Relaxed structures from a DFT study of Mo on Rh's site at the coherent twin boundary on (111) in Rh (Fm-3m)

They can include metastable forms and reference structures, such as a clean host or a free molecule. Learned potentials proposed many of the starting structures, and made any amorphous part.

A guest at one site (MoRh191), relaxed in r2SCAN:
192
Lattice="8.0634 -4.6554 0 0 9.3109 0 0 0 35.1183" pbc="T T T"
Rh 4.032 -2.328 -0.002
Rh 6.73 -2.345 -0.002
Mo 0 0 -0.002
Rh 2.668 0 -0.002
Rh 5.376 0 -0.002
Rh 1.334 2.31 -0.002
Rh 4.032 2.328 -0.002
Rh 6.73 2.345 -0.002
Rh 0 4.655 -0.002
Rh 2.688 4.655 -0.002
Rh 5.396 4.655 -0.002
Rh 1.334 7.001 -0.002
Rh 5.372 -3.101 2.195
Rh 1.335 -0.771 2.181
Rh 4.031 -0.778 2.193
Rh 6.721 -0.775 2.193
Rh 0 1.542 2.181
Rh 2.692 1.554 2.195
Rh 5.374 1.553 2.193
Rh 1.342 3.88 2.193
Rh 4.032 3.878 2.193
Rh 6.728 3.884 2.181
Rh 0 6.203 2.195
Rh 2.689 6.208 2.193
Rh 6.721 -3.881 4.389
Rh 2.7 -1.559 4.412
Rh 5.379 -1.553 4.39
Rh 1.342 0.775 4.389
Rh 4.028 0.773 4.39
Rh 6.719 0.78 4.39
Rh 0 3.117 4.412
Rh 2.684 3.102 4.39
Rh 5.364 3.097 4.412
Rh 1.344 5.435 4.39
Rh 4.035 5.429 4.39
Rh 0 7.761 4.389
Rh 4.035 -2.329 6.583
Rh 6.72 -2.328 6.582
Rh 0 0 6.575
Rh 2.687 0 6.582
Rh 5.376 0 6.579
Rh 1.343 2.327 6.582
Rh 4.029 2.326 6.583
Rh 6.72 2.329 6.582
Rh 0 4.659 6.583
Rh 2.688 4.655 6.579
Rh 5.377 4.655 6.582
Rh 1.344 6.984 6.582
Rh 5.375 -3.103 8.777
Rh 1.343 -0.776 8.779
Rh 4.031 -0.776 8.782
Rh 6.72 -0.776 8.782
Rh 0 1.551 8.779
Rh 2.689 1.552 8.777
Rh 5.376 1.552 8.782
Rh 1.344 3.879 8.782
Rh 4.032 3.88 8.782
Rh 6.72 3.88 8.779
Rh 0 6.206 8.777
Rh 2.687 6.208 8.782
Rh 4.031 -2.327 10.98
Rh 6.719 -2.328 10.979
Rh 0 0 10.979
Rh 2.688 0 10.979
Rh 5.376 0 10.979
Rh 1.344 2.328 10.979
Rh 4.032 2.328 10.98
Rh 6.72 2.328 10.979
Rh 0 4.655 10.98
Rh 2.688 4.655 10.979
Rh 5.376 4.655 10.979
Rh 1.344 6.983 10.979
Rh 6.72 -3.88 13.166
Rh 2.688 -1.552 13.167
Rh 5.375 -1.552 13.166
Rh 1.344 0.776 13.166
Rh 4.032 0.776 13.166
Rh 6.72 0.776 13.166
Rh 0 3.104 13.167
Rh 2.688 3.104 13.166
Rh 5.376 3.104 13.167
Rh 1.344 5.431 13.166
Rh 4.032 5.431 13.166
Rh 0 7.759 13.166
Rh 5.376 -3.104 15.362
Rh 1.344 -0.776 15.362
Rh 4.032 -0.776 15.362
Rh 6.72 -0.776 15.362
Rh 0 1.552 15.362
Rh 2.688 1.552 15.362
Rh 5.376 1.552 15.362
Rh 1.344 3.88 15.362
Rh 4.032 3.879 15.362
Rh 6.72 3.88 15.362
Rh 0 6.207 15.362
Rh 2.688 6.207 15.362
Rh 4.032 -2.328 17.557
Rh 6.72 -2.328 17.557
Rh 0 0 17.557
Rh 2.688 0 17.557
Rh 5.376 0 17.557
Rh 1.344 2.328 17.557
Rh 4.032 2.328 17.557
Rh 6.72 2.328 17.557
Rh 0 4.655 17.557
Rh 2.688 4.655 17.557
Rh 5.376 4.655 17.557
Rh 1.344 6.983 17.557
Rh 6.72 -3.88 19.752
Rh 2.688 -1.552 19.752
Rh 5.376 -1.552 19.752
Rh 1.344 0.776 19.752
Rh 4.032 0.776 19.752
Rh 6.72 0.776 19.752
Rh 0 3.103 19.752
Rh 2.688 3.104 19.752
Rh 5.376 3.104 19.752
Rh 1.344 5.431 19.752
Rh 4.032 5.431 19.752
Rh 0 7.759 19.752
Rh 5.376 -3.104 21.946
Rh 1.344 -0.776 21.948
Rh 4.032 -0.776 21.948
Rh 6.72 -0.776 21.948
Rh 0 1.552 21.948
Rh 2.688 1.552 21.946
Rh 5.375 1.552 21.948
Rh 1.344 3.88 21.948
Rh 4.032 3.879 21.948
Rh 6.72 3.88 21.948
Rh 0 6.207 21.946
Rh 2.688 6.207 21.948
Rh 4.032 -2.328 24.133
Rh 6.72 -2.328 24.134
Rh 0 0 24.135
Rh 2.688 0 24.134
Rh 5.376 0 24.135
Rh 1.344 2.328 24.134
Rh 4.031 2.327 24.133
Rh 6.719 2.328 24.134
Rh 0 4.656 24.133
Rh 2.688 4.655 24.135
Rh 5.376 4.655 24.134
Rh 1.344 6.983 24.134
Rh 6.72 -3.88 26.335
Rh 2.689 -1.552 26.337
Rh 5.376 -1.552 26.332
Rh 1.343 0.776 26.335
Rh 4.031 0.776 26.332
Rh 6.72 0.776 26.332
Rh 0 3.105 26.337
Rh 2.687 3.103 26.332
Rh 5.375 3.103 26.337
Rh 1.344 5.432 26.332
Rh 4.032 5.431 26.332
Rh 0 7.76 26.335
Rh 4.029 -2.326 28.531
Rh 6.72 -2.329 28.532
Rh 0 0 28.539
Rh 2.687 0 28.532
Rh 5.376 0 28.534
Rh 1.344 2.327 28.532
Rh 4.035 2.329 28.531
Rh 6.72 2.328 28.532
Rh 0 4.652 28.531
Rh 2.688 4.655 28.534
Rh 5.377 4.656 28.532
Rh 1.343 6.984 28.532
Rh 5.364 -3.097 30.702
Rh 1.342 -0.775 30.725
Rh 4.028 -0.773 30.723
Rh 6.719 -0.78 30.723
Rh 0 1.55 30.725
Rh 2.7 1.559 30.702
Rh 5.379 1.553 30.723
Rh 1.344 3.875 30.723
Rh 4.035 3.882 30.723
Rh 6.721 3.881 30.725
Rh 0 6.194 30.702
Rh 2.684 6.209 30.723
Rh 6.728 -3.884 32.932
Rh 2.692 -1.554 32.919
Rh 5.374 -1.553 32.921
Rh 1.335 0.771 32.932
Rh 4.031 0.778 32.921
Rh 6.721 0.775 32.921
Rh 0 3.108 32.919
Rh 2.689 3.102 32.921
Rh 5.372 3.101 32.919
Rh 1.342 5.431 32.921
Rh 4.032 5.433 32.921
Rh 0 7.769 32.932
